Relaxed structures: P63/mmc Ta3AlC2(0001) on Fm-3m YP(100)

12 cells of Ta3AlC2(0001) on 6 of YP(100), with [11-20] along [01-3]; the film is strained by +2.3% and −4.5% in the plane and +1.0% along its normal. The learned potential PET-MAD placed the film on the substrate, for up to three pairs of terminations. DFT then relaxed up to 6 Å on each side of the interface, with the rest of the substrate held and the rest of the film rigid, and the same atoms of each slab alone.

The interface (24 Al, 48 C, 30 P, 72 Ta and 30 Y atoms), relaxed in r2SCAN+rVV10:
204
Lattice="4.009 8.018 0 -8.018 8.018 0 0 0 44.8" pbc="T T F"
P -2.004 2.008 6.905
P -6.013 6.017 6.905
P -2.004 6.017 6.905
P 2.005 6.017 6.905
P -6.013 10.026 6.905
P -2.004 10.026 6.905
Y -0.001 0.004 7.023
Y -4.01 4.013 7.023
Y 0 4.013 7.023
Y -4.01 8.022 7.023
Y -0.001 8.022 7.023
Y -4.01 12.031 7.023
Y -2.005 2.006 9.751
P -0.003 4.011 9.777
Y -6.014 6.015 9.751
Y -2.005 6.015 9.751
Y 2.004 6.015 9.751
P -4.012 8.02 9.777
P -0.003 8.02 9.777
P 4.006 8.02 9.777
Y -6.014 10.024 9.751
Y -2.005 10.024 9.751
P -4.012 12.029 9.777
P -0.003 12.029 9.777
Y 0 0 12.596
P -2.005 2.005 12.596
Y -4.009 4.009 12.596
Y 0 4.009 12.596
P -6.013 6.013 12.596
P -2.005 6.013 12.596
P 2.004 6.013 12.596
Y -4.009 8.018 12.596
Y 0 8.018 12.596
P -6.013 10.023 12.596
P -2.005 10.023 12.596
Y -4.009 12.027 12.596
Y -1.995 6.035 15.342
Y -1.994 13.98 15.345
Y -1.96 1.988 15.412
P -3.963 4.021 15.446
P 0.007 4.023 15.427
Y 2.009 6.005 15.373
P -4.036 7.975 15.446
P 0.029 8.008 15.394
Y -6.03 9.999 15.397
Y -1.997 10.013 15.428
P -4.03 12.009 15.413
P -3.99 15.989 15.431
Y -0.024 4.109 18.137
Y 0.084 8.194 18.102
Y -4.117 11.82 18.126
Y -3.931 15.858 18.142
Y -4.024 8.091 18.185
P -1.991 9.999 18.177
Y 0.129 11.878 18.179
P -1.788 1.962 18.541
P -6.162 9.965 18.607
P 1.938 6.02 18.782
P -1.886 6.2 18.944
P -2.037 13.648 18.954
Ta 0.107 1.839 20.796
Ta -1.898 9.92 20.756
Ta -1.603 4.537 20.933
Ta 1.496 4.534 20.915
Ta -0.231 7.113 20.918
Ta -4.89 9.874 20.906
Ta 1.093 9.883 20.897
Ta -6.219 7.214 20.974
Ta -3.207 7.166 20.982
Ta 2.74 7.209 20.958
Ta -3.523 12.606 20.985
Ta -0.608 12.58 21.003
C -1.436 2.734 22.148
C -1.75 8.108 22.137
C -6.436 10.76 22.141
C -3.098 5.425 22.226
C -0.089 5.395 22.177
C -7.782 8.121 22.184
C -4.763 8.121 22.209
C 1.223 8.107 22.172
C -3.418 10.79 22.158
C -0.445 10.769 22.171
C -5.102 13.463 22.202
C -2.103 13.49 22.263
Ta 0.047 3.646 23.458
Ta -2.97 3.654 23.505
Ta -4.629 6.349 23.534
Ta -1.623 6.319 23.53
Ta 1.377 6.329 23.515
Ta -6.304 9.022 23.492
Ta -3.288 9.02 23.455
Ta -0.299 9.003 23.474
Ta 2.709 9.013 23.478
Ta -4.969 11.68 23.501
Ta -1.963 11.679 23.515
Ta -3.645 14.369 23.523
C 0.171 1.889 24.824
C -4.5 4.563 24.834
C -1.491 4.556 24.826
C 1.507 4.555 24.824
C -6.173 7.245 24.836
C -3.154 7.247 24.83
C -0.158 7.237 24.834
C 2.836 7.243 24.834
C -4.829 9.909 24.821
C -1.827 9.906 24.825
C 1.174 9.902 24.822
C -3.505 12.584 24.831
Ta -1.365 2.79 26.11
Ta -3.035 5.462 26.11
Ta -0.028 5.462 26.11
Ta -7.712 8.135 26.11
Ta -4.705 8.135 26.11
Ta -1.699 8.135 26.11
Ta 1.308 8.135 26.11
Ta -6.376 10.808 26.11
Ta -3.369 10.808 26.11
Ta -0.362 10.808 26.11
Ta -5.04 13.48 26.11
Ta -2.033 13.48 26.11
Al -2.892 3.693 28.346
Al 0.115 3.693 28.346
Al -4.562 6.366 28.346
Al -1.555 6.366 28.346
Al 1.451 6.366 28.346
Al -6.233 9.038 28.346
Al -3.226 9.038 28.346
Al -0.219 9.038 28.346
Al 2.788 9.038 28.346
Al -4.896 11.711 28.346
Al -1.889 11.711 28.346
Al -3.56 14.384 28.346
Ta -1.363 2.789 30.582
Ta -3.034 5.461 30.582
Ta -0.027 5.461 30.582
Ta -7.711 8.134 30.582
Ta -4.704 8.134 30.582
Ta -1.698 8.134 30.582
Ta 1.309 8.134 30.582
Ta -6.375 10.807 30.582
Ta -3.368 10.807 30.582
Ta -0.361 10.807 30.582
Ta -5.038 13.479 30.582
Ta -2.032 13.479 30.582
C 0.167 1.883 31.867
C -4.51 4.556 31.867
C -1.504 4.556 31.867
C 1.503 4.556 31.867
C -6.181 7.228 31.867
C -3.174 7.228 31.867
C -0.167 7.228 31.867
C 2.84 7.228 31.867
C -4.844 9.901 31.867
C -1.838 9.901 31.867
C 1.169 9.901 31.867
C -3.508 12.574 31.867
Ta -2.97 3.656 33.182
Ta 0.036 3.656 33.182
Ta -4.641 6.328 33.182
Ta -1.634 6.328 33.182
Ta 1.373 6.328 33.182
Ta -6.311 9.001 33.182
Ta -3.304 9.001 33.182
Ta -0.298 9.001 33.182
Ta 2.709 9.001 33.182
Ta -4.975 11.674 33.182
Ta -1.968 11.674 33.182
Ta -3.639 14.346 33.182
C -1.433 2.753 34.5
C -3.103 5.426 34.5
C -0.097 5.426 34.5
C -7.78 8.098 34.5
C -4.774 8.098 34.5
C -1.767 8.098 34.5
C 1.24 8.098 34.5
C -6.444 10.771 34.5
C -3.437 10.771 34.5
C -0.431 10.771 34.5
C -5.108 13.444 34.5
C -2.101 13.444 34.5
Ta 0.1 1.849 35.766
Ta -1.57 4.521 35.766
Ta 1.437 4.521 35.766
Ta -6.247 7.194 35.766
Ta -3.241 7.194 35.766
Ta -0.234 7.194 35.766
Ta 2.773 7.194 35.766
Ta -4.911 9.867 35.766
Ta -1.904 9.867 35.766
Ta 1.102 9.867 35.766
Ta -3.575 12.539 35.766
Ta -0.568 12.539 35.766
Al -3.038 3.624 37.97
Al -0.031 3.624 37.97
Al -4.708 6.296 37.97
Al -1.701 6.296 37.97
Al 1.305 6.296 37.97
Al -6.378 8.969 37.97
Al -3.372 8.969 37.97
Al -0.365 8.969 37.97
Al 2.642 8.969 37.97
Al -5.042 11.642 37.97
Al -2.035 11.642 37.97
Al -3.706 14.314 37.97

The strained slab of P63/mmc Ta3AlC2(0001) alone (24 Al, 48 C and 72 Ta atoms), relaxed in r2SCAN+rVV10:
144
Lattice="4.009 8.018 0 -8.018 8.018 0 0 0 30.24" pbc="T T F"
Ta 0.132 1.786 6.63
Ta -1.538 4.459 6.63
Ta 1.468 4.459 6.63
Ta -6.216 7.132 6.63
Ta -3.209 7.131 6.63
Ta -0.202 7.131 6.63
Ta 2.805 7.131 6.63
Ta -4.879 9.804 6.63
Ta -1.873 9.804 6.63
Ta 1.134 9.804 6.63
Ta -3.543 12.477 6.63
Ta -0.536 12.477 6.63
C -1.391 2.686 7.849
C -3.062 5.359 7.849
C -0.055 5.359 7.849
C -7.739 8.031 7.849
C -4.732 8.031 7.849
C -1.725 8.031 7.849
C 1.281 8.031 7.849
C -6.402 10.704 7.849
C -3.396 10.704 7.849
C -0.389 10.704 7.849
C -5.066 13.377 7.849
C -2.059 13.377 7.849
Ta -2.926 3.588 9.168
Ta 0.08 3.588 9.168
Ta -4.597 6.261 9.168
Ta -1.59 6.261 9.168
Ta 1.417 6.261 9.168
Ta -6.267 8.934 9.168
Ta -3.26 8.934 9.168
Ta -0.254 8.934 9.168
Ta 2.753 8.934 9.168
Ta -4.931 11.607 9.168
Ta -1.924 11.607 9.168
Ta -3.595 14.279 9.168
C 0.217 1.821 10.508
C -4.46 4.493 10.508
C -1.453 4.493 10.508
C 1.553 4.493 10.508
C -6.13 7.166 10.508
C -3.124 7.166 10.508
C -0.117 7.166 10.508
C 2.89 7.166 10.508
C -4.794 9.839 10.508
C -1.787 9.839 10.508
C 1.219 9.839 10.508
C -3.458 12.511 10.508
Ta -1.305 2.725 11.786
Ta -2.975 5.398 11.786
Ta 0.031 5.398 11.786
Ta -7.653 8.07 11.786
Ta -4.646 8.07 11.786
Ta -1.639 8.07 11.786
Ta 1.368 8.07 11.786
Ta -6.316 10.743 11.786
Ta -3.309 10.743 11.786
Ta -0.303 10.743 11.786
Ta -4.98 13.416 11.786
Ta -1.973 13.416 11.786
Al -2.832 3.628 14.022
Al 0.174 3.628 14.022
Al -4.503 6.301 14.022
Al -1.496 6.301 14.022
Al 1.511 6.301 14.022
Al -6.173 8.974 14.022
Al -3.166 8.974 14.022
Al -0.16 8.974 14.022
Al 2.847 8.974 14.022
Al -4.837 11.646 14.022
Al -1.83 11.646 14.022
Al -3.5 14.319 14.022
Ta -1.304 2.724 16.259
Ta -2.974 5.397 16.259
Ta 0.032 5.397 16.259
Ta -7.652 8.069 16.259
Ta -4.645 8.069 16.259
Ta -1.638 8.069 16.259
Ta 1.369 8.069 16.259
Ta -6.315 10.742 16.259
Ta -3.308 10.742 16.259
Ta -0.302 10.742 16.259
Ta -4.979 13.415 16.259
Ta -1.972 13.415 16.259
C 0.226 1.818 17.543
C -4.451 4.491 17.543
C -1.444 4.491 17.543
C 1.563 4.491 17.543
C -6.121 7.164 17.543
C -3.114 7.164 17.543
C -0.108 7.164 17.543
C 2.899 7.164 17.543
C -4.785 9.836 17.543
C -1.778 9.836 17.543
C 1.229 9.836 17.543
C -3.449 12.509 17.543
Ta -2.911 3.591 18.859
Ta 0.096 3.591 18.859
Ta -4.581 6.264 18.859
Ta -1.575 6.264 18.859
Ta 1.432 6.264 18.859
Ta -6.252 8.936 18.859
Ta -3.245 8.936 18.859
Ta -0.238 8.936 18.859
Ta 2.769 8.936 18.859
Ta -4.915 11.609 18.859
Ta -1.909 11.609 18.859
Ta -3.579 14.282 18.859
C -1.373 2.688 20.177
C -3.044 5.361 20.177
C -0.037 5.361 20.177
C -7.721 8.034 20.177
C -4.714 8.034 20.177
C -1.707 8.034 20.177
C 1.299 8.034 20.177
C -6.385 10.707 20.177
C -3.378 10.707 20.177
C -0.371 10.707 20.177
C -5.048 13.379 20.177
C -2.042 13.379 20.177
Ta 0.16 1.784 21.443
Ta -1.511 4.457 21.443
Ta 1.496 4.457 21.443
Ta -6.188 7.129 21.443
Ta -3.181 7.129 21.443
Ta -0.174 7.129 21.443
Ta 2.832 7.129 21.443
Ta -4.852 9.802 21.443
Ta -1.845 9.802 21.443
Ta 1.162 9.802 21.443
Ta -3.515 12.475 21.443
Ta -0.509 12.475 21.443
Al -2.978 3.559 23.647
Al 0.029 3.559 23.647
Al -4.649 6.232 23.647
Al -1.642 6.232 23.647
Al 1.365 6.232 23.647
Al -6.319 8.904 23.647
Al -3.312 8.904 23.647
Al -0.305 8.904 23.647
Al 2.701 8.904 23.647
Al -4.983 11.577 23.647
Al -1.976 11.577 23.647
Al -3.646 14.25 23.647
